Relaxed structures from a DFT study of the fcc Ir(111) / 7 atomic planes of Ta-terminated rock-salt TaN(111) / fcc Ir(111) junction

They can include metastable forms and reference structures, such as a clean host or a free molecule. Learned potentials proposed many of the starting structures, and made any amorphous part.

The stack (Ir40N9Ta12), relaxed in r2SCAN under constraints:
61
Lattice="5.4199 0 0 -2.71 4.6938 0 0 0 43" pbc="T T F"
Ir 0 1.565 6.5
Ir 2.71 1.565 6.5
Ir -1.355 3.912 6.5
Ir 1.355 3.912 6.5
Ir 1.355 0.782 8.724
Ir 4.065 0.782 8.724
Ir 0 3.129 8.724
Ir 2.71 3.129 8.724
Ir 4.068 2.334 10.923
Ir 1.36 2.355 10.921
Ir -0.013 4.693 10.921
Ir 2.709 4.692 10.927
Ir 0.038 1.569 13.144
Ir -1.373 3.874 13.141
Ir 1.336 3.943 13.138
Ir 2.705 1.562 13.153
Ir 1.39 0.717 15.415
Ir 4.094 0.849 15.383
Ir 2.622 3.115 15.423
Ir 0.001 3.13 15.514
Ta -1.726 3.212 17.646
Ta 0.897 4.654 17.642
Ta 0.914 1.667 17.665
N 2.789 1.602 18.725
N -0.002 0.079 18.928
N -0.063 3.131 19.085
Ta 1.851 3.077 20.089
Ta 1.881 0.187 20.172
Ta 4.354 1.592 20.289
N 0.855 1.592 21.443
N -1.857 3.369 21.418
N 0.871 4.505 21.48
Ta 2.777 1.589 22.6
Ta -0.154 2.997 22.73
Ta 5.289 0.105 22.803
N 1.782 0.052 23.807
N 1.723 3.103 23.977
N 4.338 1.58 24.163
Ta 0.793 1.508 25.226
Ta 0.73 4.668 25.247
Ta 3.534 3.224 25.252
Ir 1.718 0.048 27.38
Ir 4.515 0.041 27.47
Ir 3.039 2.334 27.514
Ir 0.341 2.471 27.477
Ir 3.099 0.791 29.751
Ir 0.392 0.865 29.756
Ir -1.02 3.175 29.75
Ir 1.728 3.178 29.755
Ir 1.737 1.613 31.975
Ir 4.435 1.612 31.969
Ir 0.367 3.949 31.976
Ir 3.076 3.969 31.972
Ir 1.727 0.048 34.172
Ir 4.437 0.048 34.172
Ir 0.372 2.395 34.172
Ir 3.082 2.395 34.172
Ir 0.372 0.831 36.396
Ir 3.082 0.831 36.396
Ir -0.983 3.178 36.396
Ir 1.727 3.178 36.396

The stack (Ir40N9Ta12), relaxed in r2SCAN under constraints:
61
Lattice="5.4199 0 0 -2.71 4.6938 0 0 0 43" pbc="T T F"
Ir 0 1.565 6.5
Ir 2.71 1.565 6.5
Ir -1.355 3.912 6.5
Ir 1.355 3.912 6.5
Ir 1.355 0.782 8.724
Ir 4.065 0.782 8.724
Ir 0 3.129 8.724
Ir 2.71 3.129 8.724
Ir 4.061 2.335 10.921
Ir 1.349 2.355 10.921
Ir -2.699 4.692 10.922
Ir 0.001 4.693 10.927
Ir 0.001 1.561 13.141
Ir 2.67 1.566 13.146
Ir -1.336 3.872 13.138
Ir 1.373 3.941 13.147
Ir 1.312 0.71 15.428
Ir 4.036 0.844 15.381
Ir 0.082 3.113 15.418
Ir 2.715 3.129 15.516
Ta 1.783 1.679 17.647
Ta 1.839 4.665 17.645
Ta -0.983 3.201 17.666
N 2.721 0.097 18.731
N -0.061 1.603 18.917
N 2.692 3.066 19.089
Ta 0.973 0.01 20.091
Ta 0.792 3.284 20.164
Ta 3.527 1.434 20.292
N 1.59 1.637 21.409
N -0.931 3.105 21.451
N 1.965 4.559 21.487
Ta 2.742 0.076 22.609
Ta 2.763 2.912 22.731
Ta -0.134 1.497 22.803
N 0.863 3.131 23.81
N -1.805 4.601 23.97
N 3.546 1.415 24.175
Ta -0.886 3.012 25.233
Ta 1.715 1.533 25.253
Ta 1.777 4.521 25.253
Ir 0.839 3.072 27.384
Ir 2.235 0.665 27.514
Ir 4.935 0.809 27.474
Ir 3.474 3.071 27.485
Ir 3.547 1.513 29.745
Ir 0.874 1.512 29.761
Ir -0.533 3.822 29.754
Ir 2.17 3.891 29.757
Ir -0.514 2.283 31.979
Ir 2.197 2.305 31.976
Ir -1.873 4.64 31.971
Ir 0.826 4.643 31.976
Ir 2.192 0.73 34.175
Ir 4.901 0.73 34.175
Ir 0.837 3.077 34.175
Ir 3.546 3.077 34.175
Ir 0.837 1.513 36.399
Ir 3.546 1.513 36.399
Ir -0.518 3.86 36.399
Ir 2.192 3.86 36.399

The stack (Ir40N9Ta12), relaxed in r2SCAN under constraints:
61
Lattice="5.4199 0 0 -2.71 4.6938 0 0 0 43" pbc="T T F"
Ir 0 1.565 6.5
Ir 2.71 1.565 6.5
Ir -1.355 3.912 6.5
Ir 1.355 3.912 6.5
Ir 1.355 0.782 8.724
Ir 4.065 0.782 8.724
Ir 0 3.129 8.724
Ir 2.71 3.129 8.724
Ir 0.005 0.009 10.921
Ir 1.355 2.347 10.928
Ir 4.055 2.347 10.922
Ir 0.004 4.683 10.922
Ir 2.691 1.528 13.14
Ir -0.018 1.596 13.148
Ir -1.356 3.909 13.141
Ir 1.397 3.916 13.146
Ir 1.273 0.768 15.414
Ir 2.754 3.059 15.431
Ir 0.029 3.193 15.384
Ir 4.059 0.784 15.516
Ta -0.498 2.316 17.643
Ta 2.326 0.85 17.669
Ta 2.266 4.022 17.651
N 1.325 2.438 18.733
N -1.303 3.945 18.921
N 4.079 0.727 19.092
Ta 3.077 2.357 20.093
Ta 0.558 0.933 20.17
Ta 0.537 3.787 20.297
N 2.476 3.982 21.417
N 2.281 0.76 21.455
N -0.615 2.22 21.482
Ta 1.319 2.425 22.611
Ta 4.011 0.573 22.728
Ta -1.218 3.849 22.809
N 0.489 0.785 23.812
N 3.16 2.26 23.971
N 0.526 3.774 24.177
Ta 2.242 0.674 25.237
Ta -0.416 2.185 25.253
Ta 2.355 3.887 25.257
Ir 0.513 0.729 27.386
Ir 3.296 0.73 27.49
Ir 1.826 3.018 27.514
Ir -0.874 3.16 27.473
Ir 0.515 3.867 29.746
Ir 1.885 1.481 29.756
Ir -0.818 1.55 29.758
Ir -2.231 3.864 29.762
Ir 0.526 2.302 31.977
Ir 3.224 2.299 31.972
Ir -0.845 4.636 31.979
Ir 1.864 4.657 31.977
Ir 0.513 0.735 34.176
Ir 3.223 0.735 34.176
Ir -0.842 3.082 34.176
Ir 1.868 3.082 34.176
Ir -0.842 1.518 36.4
Ir 1.868 1.518 36.4
Ir -2.197 3.864 36.4
Ir 0.513 3.864 36.4

The stack (Ir40N9Ta12), relaxed in r2SCAN under constraints:
61
Lattice="5.4199 0 0 -2.71 4.6938 0 0 0 43" pbc="T T F"
Ir 0 1.565 6.5
Ir 2.71 1.565 6.5
Ir -1.355 3.912 6.5
Ir 1.355 3.912 6.5
Ir 1.355 0.782 8.724
Ir 4.065 0.782 8.724
Ir 0 3.129 8.724
Ir 2.71 3.129 8.724
Ir 0.008 0 10.918
Ir 2.71 0 10.916
Ir 4.062 2.337 10.916
Ir 1.35 2.353 10.918
Ir 2.662 1.552 13.141
Ir -1.323 3.873 13.136
Ir 1.373 3.958 13.139
Ir 0.006 1.565 13.15
Ir 0.087 0.01 15.431
Ir 4.036 2.281 15.396
Ir 1.322 2.409 15.428
Ir 0.002 4.693 15.533
Ta -0.897 3.17 17.644
Ta 1.737 4.617 17.647
Ta 1.806 1.476 17.668
N -0.075 1.536 18.726
N 2.729 3.064 18.946
N 2.757 0 19.085
Ta 0.849 0.088 20.129
Ta 0.837 2.959 20.16
Ta 3.775 1.539 20.291
N 1.852 1.504 21.455
N -0.859 3.322 21.454
N 1.851 4.458 21.457
Ta -0.071 1.54 22.619
Ta 2.866 2.955 22.75
Ta 2.853 0.084 22.784
N -1.766 4.692 23.824
N 0.977 3.062 23.966
N 3.779 1.534 24.185
Ta 1.898 1.474 25.242
Ta -0.819 3.168 25.266
Ta 1.965 4.615 25.263
Ir -1.722 4.691 27.378
Ir 3.615 0.008 27.478
Ir -0.334 2.281 27.514
Ir 2.379 2.408 27.482
Ir 1.039 1.549 29.768
Ir 3.695 1.563 29.759
Ir -0.395 3.872 29.774
Ir 2.328 3.957 29.771
Ir -0.362 2.335 31.993
Ir 2.349 2.351 31.992
Ir -1.72 4.69 31.994
Ir 0.982 4.693 31.992
Ir -0.367 0.781 34.186
Ir 2.343 0.781 34.186
Ir -1.722 3.127 34.186
Ir 0.988 3.127 34.186
Ir 0.988 1.563 36.41
Ir 3.698 1.563 36.41
Ir -0.367 3.91 36.41
Ir 2.343 3.91 36.41

One of the parted halves (Ir20N9Ta12), relaxed in r2SCAN with the first 8 atoms held:
41
Lattice="5.4199 0 0 -2.71 4.6938 0 0 0 43" pbc="T T F"
Ir 0 1.565 6.5
Ir 2.71 1.565 6.5
Ir -1.355 3.912 6.5
Ir 1.355 3.912 6.5
Ir 1.355 0.782 8.724
Ir 4.065 0.782 8.724
Ir 0 3.129 8.724
Ir 2.71 3.129 8.724
Ir 0.008 0.009 10.921
Ir 1.358 2.348 10.927
Ir 4.058 2.347 10.922
Ir 0.007 4.683 10.922
Ir 2.694 1.527 13.137
Ir -0.015 1.598 13.146
Ir -1.353 3.908 13.14
Ir 1.398 3.915 13.15
Ir 1.277 0.769 15.415
Ir 2.753 3.062 15.414
Ir 0.034 3.2 15.399
Ir 4.072 0.79 15.51
Ta 2.293 4.042 17.644
Ta 2.351 0.856 17.655
Ta -0.465 2.324 17.659
N 1.393 2.441 18.715
N -1.319 3.917 18.915
N 4.037 0.706 19.085
Ta 0.529 0.903 20.099
Ta 3.053 2.309 20.178
Ta 0.495 3.725 20.259
N 2.378 4.025 21.33
N 2.235 0.621 21.49
N -0.62 2.196 21.533
Ta 1.342 2.369 22.584
Ta 4.02 0.523 22.801
Ta -1.498 3.769 22.849
N 0.477 0.842 23.853
N 3.074 2.075 23.939
N 0.272 3.677 24.018
Ta 2.15 3.734 25.056
Ta 2.114 0.587 25.198
Ta -0.587 2.11 25.201

One of the parted halves (Ir20), relaxed in r2SCAN with the first 8 atoms held:
20
Lattice="5.4199 0 0 -2.71 4.6938 0 0 0 43" pbc="T T F"
Ir 0.513 0.735 34.176
Ir 3.223 0.735 34.176
Ir -0.842 3.082 34.176
Ir 1.868 3.082 34.176
Ir -0.842 1.518 36.4
Ir 1.868 1.518 36.4
Ir -2.197 3.864 36.4
Ir 0.513 3.864 36.4
Ir 0.52 0.738 27.564
Ir 3.23 0.738 27.564
Ir -0.836 3.085 27.563
Ir 1.874 3.085 27.564
Ir -0.834 1.522 29.74
Ir 1.876 1.522 29.74
Ir -2.189 3.868 29.74
Ir 0.521 3.869 29.74
Ir 0.517 2.302 31.962
Ir 3.227 2.302 31.963
Ir -0.838 4.649 31.962
Ir 1.872 4.649 31.962
